Relaxed structures from a DFT study of O2 adsorbed on bare TiN(100)

They can include metastable forms and reference structures, such as a clean host or a free molecule. Learned potentials proposed many of the starting structures, and made any amorphous part.

A slab (N52O2Ti52), relaxed in rev-vdW-DF2 with the first 52 atoms held:
106
Lattice="10.7851 0 0 0 10.7851 0 0 0 23.0322" pbc="T T F"
N 0 0 5.007
Ti 2.074 0.415 5.007
N 4.148 0.829 5.007
Ti 6.222 1.245 5.007
N 8.297 1.659 5.007
Ti 10.37 2.074 5.007
N 1.659 2.489 5.007
Ti 3.733 2.904 5.007
N 5.807 3.319 5.007
Ti 7.881 3.733 5.007
N 9.955 4.148 5.007
Ti 1.245 4.563 5.007
N 3.319 4.978 5.007
Ti 5.393 5.393 5.007
N 7.466 5.807 5.007
Ti 9.54 6.222 5.007
N 0.829 6.637 5.007
Ti 2.904 7.052 5.007
N 4.978 7.466 5.007
Ti 7.052 7.881 5.007
N 9.126 8.297 5.007
Ti 0.415 8.711 5.007
N 2.489 9.126 5.007
Ti 4.563 9.54 5.007
N 6.637 9.955 5.007
Ti 8.711 10.37 5.007
Ti 0 0 7.122
N 2.074 0.415 7.122
Ti 4.148 0.829 7.122
N 6.222 1.245 7.122
Ti 8.297 1.659 7.122
N 10.37 2.074 7.122
Ti 1.659 2.489 7.122
N 3.733 2.904 7.122
Ti 5.807 3.319 7.122
N 7.881 3.733 7.122
Ti 9.955 4.148 7.122
N 1.245 4.563 7.122
Ti 3.319 4.978 7.122
N 5.393 5.393 7.122
Ti 7.466 5.807 7.122
N 9.54 6.222 7.122
Ti 0.829 6.637 7.122
N 2.904 7.052 7.122
Ti 4.978 7.466 7.122
N 7.052 7.881 7.122
Ti 9.126 8.297 7.122
N 0.415 8.711 7.122
Ti 2.489 9.126 7.122
N 4.563 9.54 7.122
Ti 6.637 9.955 7.122
N 8.711 10.37 7.122
Ti 2.074 0.426 9.229
Ti 6.223 1.233 9.229
Ti 10.371 2.076 9.235
Ti 3.728 2.929 9.23
Ti 7.882 3.728 9.232
Ti 1.267 4.566 9.23
Ti 5.37 5.408 9.213
Ti 9.54 6.222 9.222
Ti 2.926 7.036 9.213
Ti 7.029 7.878 9.23
Ti 0.414 8.716 9.232
Ti 4.568 9.515 9.231
Ti 8.709 10.369 9.235
N 0 0.002 9.251
N 4.148 0.829 9.257
N 8.295 1.657 9.251
N 1.662 2.494 9.258
N 5.808 3.318 9.251
N 9.961 4.151 9.253
N 3.32 4.979 9.297
N 7.464 5.806 9.25
N 0.833 6.639 9.25
N 4.976 7.465 9.297
N 9.12 8.294 9.253
N 2.489 9.126 9.251
N 6.635 9.95 9.258
Ti 0.001 0.001 11.244
Ti 4.148 0.829 11.241
Ti 8.295 1.658 11.244
Ti 5.814 3.308 11.235
Ti 9.95 4.15 11.242
Ti 7.477 5.804 11.235
Ti 0.82 6.641 11.234
Ti 9.13 8.294 11.242
Ti 2.483 9.136 11.235
Ti 1.667 2.499 11.252
N 5.438 5.362 11.258
N 2.858 7.081 11.26
Ti 6.629 9.945 11.252
N 2.073 0.423 11.391
N 6.222 1.236 11.391
N 10.372 2.076 11.394
N 3.741 2.906 11.396
N 7.886 3.729 11.391
N 1.247 4.571 11.393
N 9.541 6.223 11.389
N 7.05 7.873 11.393
N 0.411 8.716 11.391
N 4.554 9.537 11.396
N 8.71 10.367 11.394
Ti 3.339 5.008 11.511
Ti 4.957 7.436 11.509
O 3.758 5.631 13.285
O 4.542 6.812 13.285

A slab (N52O2Ti52), relaxed in vdW-DF2 with the first 52 atoms held:
106
Lattice="11.0371 0 0 0 11.0371 0 0 0 23.5704" pbc="T T F"
N 0 0 5.124
Ti 2.122 0.424 5.124
N 4.245 0.849 5.124
Ti 6.367 1.274 5.124
N 8.491 1.698 5.124
Ti 10.613 2.122 5.124
N 1.698 2.547 5.124
Ti 3.821 2.972 5.124
N 5.943 3.396 5.124
Ti 8.065 3.821 5.124
N 10.188 4.245 5.124
Ti 1.274 4.67 5.124
N 3.396 5.094 5.124
Ti 5.519 5.519 5.124
N 7.641 5.943 5.124
Ti 9.763 6.367 5.124
N 0.849 6.792 5.124
Ti 2.972 7.217 5.124
N 5.094 7.641 5.124
Ti 7.217 8.065 5.124
N 9.339 8.491 5.124
Ti 0.424 8.915 5.124
N 2.547 9.339 5.124
Ti 4.67 9.763 5.124
N 6.792 10.188 5.124
Ti 8.915 10.613 5.124
Ti 0 0 7.288
N 2.122 0.424 7.288
Ti 4.245 0.849 7.288
N 6.367 1.274 7.288
Ti 8.491 1.698 7.288
N 10.613 2.122 7.288
Ti 1.698 2.547 7.288
N 3.821 2.972 7.288
Ti 5.943 3.396 7.288
N 8.065 3.821 7.288
Ti 10.188 4.245 7.288
N 1.274 4.67 7.288
Ti 3.396 5.094 7.288
N 5.519 5.519 7.288
Ti 7.641 5.943 7.288
N 9.763 6.367 7.288
Ti 0.849 6.792 7.288
N 2.972 7.217 7.288
Ti 5.094 7.641 7.288
N 7.217 8.065 7.288
Ti 9.339 8.491 7.288
N 0.424 8.915 7.288
Ti 2.547 9.339 7.288
N 4.67 9.763 7.288
Ti 6.792 10.188 7.288
N 8.915 10.613 7.288
Ti 2.124 0.441 9.448
Ti 6.366 1.257 9.448
Ti 3.814 3.012 9.45
Ti 8.064 3.814 9.449
Ti 5.486 5.542 9.439
Ti 9.763 6.367 9.438
Ti 3.004 7.192 9.439
Ti 0.425 8.921 9.449
N 0.001 0.003 9.478
N 4.245 0.849 9.488
N 8.488 1.695 9.478
Ti 10.614 2.125 9.455
N 1.702 2.554 9.487
N 5.944 3.394 9.477
N 10.195 4.248 9.482
Ti 1.307 4.674 9.452
N 3.397 5.094 9.508
N 7.639 5.941 9.476
N 0.851 6.794 9.476
N 5.093 7.641 9.508
Ti 7.183 8.061 9.452
N 9.333 8.487 9.482
N 2.547 9.341 9.477
Ti 4.675 9.724 9.451
N 6.789 10.181 9.487
Ti 8.912 10.61 9.455
Ti 0.004 0.004 11.515
Ti 4.245 0.849 11.511
Ti 8.487 1.694 11.515
Ti 1.711 2.565 11.526
Ti 5.948 3.386 11.502
Ti 10.179 4.246 11.512
N 5.564 5.488 11.513
Ti 7.652 5.943 11.501
Ti 0.839 6.792 11.5
N 2.925 7.246 11.515
Ti 9.348 8.489 11.512
Ti 2.542 9.35 11.502
Ti 6.78 10.17 11.526
N 2.123 0.432 11.646
N 6.367 1.266 11.646
N 10.614 2.125 11.649
N 8.072 3.815 11.645
N 9.764 6.368 11.643
N 0.419 8.92 11.645
N 8.914 10.609 11.649
N 3.83 2.977 11.658
N 1.278 4.68 11.655
N 7.212 8.055 11.655
N 4.659 9.757 11.658
Ti 3.42 5.131 11.836
Ti 5.069 7.604 11.834
O 3.835 5.746 13.63
O 4.66 6.988 13.63

A slab (N52O2Ti52), relaxed in RPBE with the first 52 atoms held:
106
Lattice="10.896 0 0 0 10.896 0 0 0 23.2691" pbc="T T F"
N 0 0 5.058
Ti 2.095 0.419 5.058
N 4.191 0.838 5.058
Ti 6.286 1.258 5.058
N 8.382 1.676 5.058
Ti 10.477 2.095 5.058
N 1.676 2.514 5.058
Ti 3.772 2.934 5.058
N 5.867 3.353 5.058
Ti 7.962 3.772 5.058
N 10.057 4.191 5.058
Ti 1.258 4.61 5.058
N 3.353 5.029 5.058
Ti 5.448 5.448 5.058
N 7.543 5.867 5.058
Ti 9.639 6.286 5.058
N 0.838 6.706 5.058
Ti 2.934 7.124 5.058
N 5.029 7.543 5.058
Ti 7.124 7.962 5.058
N 9.22 8.382 5.058
Ti 0.419 8.801 5.058
N 2.514 9.22 5.058
Ti 4.61 9.639 5.058
N 6.706 10.057 5.058
Ti 8.801 10.477 5.058
Ti 0 0 7.195
N 2.095 0.419 7.195
Ti 4.191 0.838 7.195
N 6.286 1.258 7.195
Ti 8.382 1.676 7.195
N 10.477 2.095 7.195
Ti 1.676 2.514 7.195
N 3.772 2.934 7.195
Ti 5.867 3.353 7.195
N 7.962 3.772 7.195
Ti 10.057 4.191 7.195
N 1.258 4.61 7.195
Ti 3.353 5.029 7.195
N 5.448 5.448 7.195
Ti 7.543 5.867 7.195
N 9.639 6.286 7.195
Ti 0.838 6.706 7.195
N 2.934 7.124 7.195
Ti 5.029 7.543 7.195
N 7.124 7.962 7.195
Ti 9.22 8.382 7.195
N 0.419 8.801 7.195
Ti 2.514 9.22 7.195
N 4.61 9.639 7.195
Ti 6.706 10.057 7.195
N 8.801 10.477 7.195
N 0.001 0.003 9.343
Ti 2.096 0.433 9.329
Ti 6.286 1.244 9.329
N 8.38 1.674 9.343
Ti 10.479 2.098 9.334
Ti 3.765 2.963 9.329
N 5.867 3.352 9.345
Ti 7.963 3.766 9.33
N 10.064 4.194 9.346
Ti 1.284 4.613 9.33
Ti 5.422 5.466 9.313
N 7.54 5.865 9.343
Ti 9.639 6.286 9.321
N 0.842 6.707 9.343
Ti 2.959 7.105 9.313
Ti 7.098 7.959 9.33
N 9.214 8.379 9.346
Ti 0.418 8.806 9.33
N 2.514 9.22 9.345
Ti 4.615 9.609 9.33
Ti 8.798 10.475 9.334
N 4.191 0.838 9.351
N 1.679 2.521 9.352
N 3.354 5.03 9.391
N 5.027 7.541 9.391
N 6.702 10.051 9.352
Ti 4.191 0.838 11.349
Ti 5.874 3.34 11.341
Ti 10.05 4.192 11.349
Ti 7.556 5.865 11.341
Ti 0.826 6.708 11.34
Ti 9.226 8.38 11.349
Ti 2.507 9.232 11.341
Ti 0.002 0.002 11.352
Ti 8.38 1.675 11.352
Ti 1.686 2.527 11.361
N 5.496 5.415 11.376
N 2.885 7.156 11.378
Ti 6.696 10.046 11.361
N 2.095 0.428 11.515
N 6.286 1.248 11.515
N 10.478 2.098 11.519
N 3.781 2.935 11.522
N 7.967 3.766 11.515
N 1.258 4.618 11.519
N 9.639 6.287 11.513
N 7.124 7.954 11.519
N 0.415 8.806 11.515
N 4.6 9.636 11.522
N 8.8 10.474 11.519
Ti 3.377 5.065 11.641
Ti 5.004 7.508 11.639
O 3.798 5.691 13.434
O 4.588 6.88 13.434
